Relaxed structures: Im-3m W(110) on Pm-3m CuAu3(110)

6 cells of W(110) on 2 of CuAu3(110), with [1-1-1] along [1-10]; the film is strained by +3.4% and +3.4% in the plane and −2.4% along its normal. The learned potential PET-MAD placed the film on the substrate, for up to three pairs of terminations. DFT then relaxed up to 6 Å on each side of the interface, with the rest of the substrate held and the rest of the film rigid, and the same atoms of each slab alone.

The interface (Au30Cu10W36), relaxed in r2SCAN+rVV10:
76
Lattice="0 5.6551 0 -7.9975 0 0 0 0 40.32" pbc="T T F"
Au -7.997 5.654 7.446
Au -3.998 5.654 7.446
Cu -7.996 2.828 7.593
Cu -3.998 2.828 7.593
Au -5.998 1.435 8.619
Au -1.999 1.435 8.619
Au -5.997 4.219 8.621
Au -1.999 4.219 8.621
Cu -4.004 0.001 10.165
Cu -0.005 0.001 10.165
Au -3.999 2.828 10.202
Au 0 2.828 10.202
Au -5.999 1.402 11.541
Au -2 1.402 11.541
Au -5.999 4.251 11.541
Au -2 4.251 11.541
Au -3.999 0 12.964
Au 0 0 12.964
Cu -3.999 2.828 12.964
Cu 0 2.828 12.964
Au -5.998 1.414 14.378
Au -1.999 1.414 14.378
Au -5.998 4.241 14.378
Au -1.999 4.241 14.378
Cu -0.089 0.135 15.687
Au -7.989 2.839 15.723
Au -3.999 2.785 15.655
Cu -3.927 5.559 15.704
Au -2.167 1.383 17.335
Au -2.091 4.244 17.299
Au -5.159 1.184 17.577
Au -7.417 4.539 17.786
Cu -7.641 1.606 17.929
Au -4.757 4.072 17.892
Au -0.985 0.467 19.834
Au -1.029 3.313 19.804
Au -3.548 1.7 19.863
Au -6.238 2.696 19.911
Cu -3.444 4.551 20.038
Au -6.099 5.533 19.97
W -2.51 0.167 22.128
W -5.135 1.154 22.134
W -7.859 2.008 22.088
W -2.521 3.014 22.118
W -5.123 3.951 22.112
W -7.849 4.811 22.073
W -6.499 0.138 24.225
W -1.158 1.077 24.232
W -6.496 2.966 24.224
W -1.156 3.907 24.237
W -3.825 2.035 24.262
W -3.827 4.862 24.252
W -2.489 0.133 26.43
W -5.162 1.077 26.426
W -7.819 2.019 26.421
W -2.487 2.962 26.43
W -5.161 3.905 26.426
W -7.819 4.846 26.419
W -6.489 0.133 28.601
W -1.157 1.075 28.601
W -3.823 2.018 28.601
W -6.489 2.961 28.601
W -1.157 3.903 28.601
W -3.823 4.846 28.601
W -2.487 0.133 30.784
W -5.153 1.076 30.784
W -7.818 2.018 30.784
W -2.487 2.961 30.784
W -5.153 3.903 30.784
W -7.818 4.846 30.784
W -6.482 0.132 32.868
W -1.151 1.075 32.868
W -3.816 2.017 32.868
W -6.482 2.96 32.868
W -1.151 3.902 32.868
W -3.816 4.845 32.868

The strained slab of Im-3m W(110) alone (W36), relaxed in r2SCAN+rVV10:
36
Lattice="0 5.6551 0 -7.9975 0 0 0 0 24" pbc="T T F"
W -2.49 0.1 6.647
W -5.156 1.042 6.647
W -7.822 1.985 6.647
W -2.49 2.927 6.647
W -5.156 3.87 6.647
W -7.822 4.812 6.647
W -6.489 0.099 8.72
W -1.157 1.041 8.72
W -3.823 1.984 8.72
W -6.489 2.926 8.72
W -1.157 3.869 8.72
W -3.823 4.811 8.72
W -2.491 0.099 10.925
W -5.156 1.041 10.925
W -7.822 1.984 10.925
W -2.491 2.926 10.925
W -5.156 3.869 10.925
W -7.822 4.811 10.925
W -6.49 0.099 13.09
W -1.158 1.042 13.09
W -3.824 1.984 13.09
W -6.49 2.927 13.09
W -1.158 3.869 13.09
W -3.824 4.812 13.09
W -2.487 0.099 15.274
W -5.153 1.042 15.274
W -7.819 1.984 15.274
W -2.487 2.927 15.274
W -5.153 3.869 15.274
W -7.819 4.812 15.274
W -6.483 0.098 17.358
W -1.152 1.041 17.358
W -3.817 1.983 17.358
W -6.483 2.926 17.358
W -1.152 3.868 17.358
W -3.817 4.811 17.358

The interface (Au30Cu10W36), relaxed in r2SCAN+rVV10:
76
Lattice="0 5.6551 0 -7.9975 0 0 0 0 40.32" pbc="T T F"
Au -5.997 1.36 7.346
Au -1.999 1.36 7.346
Au -5.997 4.301 7.349
Au -1.998 4.301 7.349
Cu -3.999 0.005 8.622
Cu 0 0.005 8.622
Au -3.998 2.829 8.655
Au 0.001 2.829 8.655
Au -5.999 1.426 10.152
Au -2 1.426 10.152
Au -5.999 4.231 10.152
Au -2 4.231 10.152
Au -3.998 0.001 11.533
Au 0 0.001 11.533
Cu -4 2.83 11.539
Cu -0.001 2.83 11.539
Au -5.998 1.414 12.96
Au -1.999 1.414 12.96
Au -5.998 4.241 12.96
Au -1.999 4.241 12.96
Cu -3.999 0 14.374
Cu 0 0 14.374
Au -3.999 2.828 14.374
Au 0 2.828 14.374
Au -6.027 1.298 15.75
Au -1.984 4.395 15.748
Au -2.043 1.523 15.803
Au -5.953 4.15 15.8
Au -4.166 1.669 17.78
Au -3.928 4.49 17.813
Cu -6.899 2.667 17.867
Cu -1.499 3.054 17.929
Au -6.617 5.51 18.017
Au -1.408 0.205 18.069
Au -0.069 4.081 19.935
Au -7.762 1.299 20.045
Au -2.6 2.052 20.048
Au -5.282 3.21 19.961
Cu -5.064 0.333 20.08
Cu -2.665 4.876 20.136
W -3.655 0.816 22.23
W -6.251 1.8 22.218
W -0.993 2.767 22.206
W -3.666 3.7 22.198
W -6.317 4.69 22.154
W -1.004 5.593 22.179
W -7.657 0.889 24.32
W -2.321 1.831 24.335
W -4.985 2.777 24.334
W -7.649 3.72 24.312
W -2.317 4.654 24.334
W -4.997 5.59 24.341
W -3.659 0.893 26.521
W -6.328 1.835 26.517
W -0.99 2.778 26.515
W -3.658 3.72 26.521
W -6.331 4.662 26.514
W -0.993 5.605 26.513
W -7.659 0.894 28.692
W -2.327 1.836 28.692
W -4.993 2.779 28.692
W -7.659 3.721 28.692
W -2.327 4.664 28.692
W -4.993 5.606 28.692
W -3.656 0.894 30.875
W -6.322 1.837 30.875
W -0.99 2.779 30.875
W -3.656 3.722 30.875
W -6.322 4.664 30.875
W -0.99 5.607 30.875
W -7.652 0.893 32.959
W -2.32 1.836 32.959
W -4.986 2.778 32.959
W -7.652 3.721 32.959
W -2.32 4.663 32.959
W -4.986 5.606 32.959

The interface (Au30Cu10W36), relaxed in r2SCAN+rVV10:
76
Lattice="0 5.6551 0 -7.9975 0 0 0 0 40.32" pbc="T T F"
Au -5.995 4.532 7.085
Au -1.996 4.532 7.085
Au -7.995 2.819 8.18
Au -3.996 2.819 8.18
Cu -7.994 5.654 8.312
Cu -3.996 5.654 8.312
Au -5.996 1.325 9.426
Au -1.998 1.325 9.426
Au -5.999 4.126 9.757
Au -2 4.126 9.757
Cu -3.999 2.774 11.047
Cu 0 2.774 11.047
Au -7.997 0.047 11.054
Au -3.998 0.047 11.054
Au -5.998 1.414 12.471
Au -1.999 1.414 12.471
Au -5.998 4.241 12.471
Au -1.999 4.241 12.471
Cu -3.999 0 13.885
Cu 0 0 13.885
Au -3.999 2.828 13.885
Au 0 2.828 13.885
Au -6.11 1.409 15.29
Au -1.885 1.407 15.324
Au -6.078 4.241 15.311
Au -1.929 4.232 15.342
Au -4.01 0.073 16.516
Cu -3.977 2.829 16.614
Cu -7.985 2.813 16.924
Au -0.039 5.566 17.006
Au -5.882 1.364 18.051
Au -2.106 1.605 18.124
Au -5.731 4.126 18.115
Au -2.365 4.42 18.19
Au -4.126 1.306 20.228
Au -6.863 2.603 20.241
Au -6.997 5.423 20.195
Cu -4.197 4.176 20.32
Cu -1.601 0.3 20.361
Au -1.6 3.15 20.375
W -5.351 0.132 22.437
W -0.046 1.141 22.417
W -0.02 4.006 22.441
W -2.733 4.88 22.442
W -2.716 1.988 22.496
W -5.34 2.985 22.454
W -1.374 0.178 24.584
W -4.05 1.107 24.597
W -6.71 2.069 24.566
W -1.369 3.013 24.583
W -4.038 3.942 24.586
W -6.707 4.899 24.58
W -5.381 0.182 26.77
W -0.048 1.127 26.766
W -2.712 2.07 26.772
W -5.38 3.01 26.772
W -0.047 3.952 26.766
W -2.711 4.897 26.771
W -1.381 0.184 28.944
W -4.046 1.127 28.944
W -6.712 2.069 28.944
W -1.381 3.012 28.944
W -4.046 3.954 28.944
W -6.712 4.897 28.944
W -5.376 0.184 31.128
W -0.044 1.127 31.128
W -2.71 2.069 31.128
W -5.376 3.012 31.128
W -0.044 3.954 31.128
W -2.71 4.897 31.128
W -1.374 0.183 33.212
W -4.04 1.126 33.212
W -6.706 2.068 33.212
W -1.374 3.011 33.212
W -4.04 3.953 33.212
W -6.706 4.896 33.212
